Relaxed crystal structures

Ca2Pd3AuSi4 (P-4m2), relaxed in r2SCAN:
{"group": "P-4m2", "cell": {"a": 4.237, "c": 9.861}, "sites": [["Ca", "2g", 0, 0.5, 0.2485], ["Pd", "1a", 0, 0, 0], ["Pd", "1b", 0.5, 0.5, 0], ["Pd", "1c", 0.5, 0.5, 0.5], ["Au", "1d", 0, 0, 0.5], ["Si", "2g", 0, 0.5, 0.6349], ["Si", "2g", 0, 0.5, 0.8744]]}

Tb2AgSi3 (Fmmm), relaxed in r2SCAN:
{"group": "Fmmm", "cell": {"a": 8.175, "b": 8.214, "c": 14.209}, "sites": [["Tb", "8f", 0.25, 0.25, 0.25], ["Tb", "8g", 0.2424, 0, 0], ["Ag", "8i", 0, 0, 0.3341], ["Si", "8i", 0, 0, 0.1638], ["Si", "16m", 0, 0.2464, 0.0819]]}

Sc3BeSi3 (Imm2), relaxed in r2SCAN:
{"group": "Imm2", "cell": {"a": 3.698, "b": 3.882, "c": 16.509}, "sites": [["Sc", "2a", 0, 0, 0], ["Sc", "2a", 0, 0, 0.37], ["Sc", "2b", 0, 0.5, 0.689], ["Be", "2b", 0, 0.5, 0.2551], ["Si", "2a", 0, 0, 0.537], ["Si", "2a", 0, 0, 0.8266], ["Si", "2b", 0, 0.5, 0.1259]]}
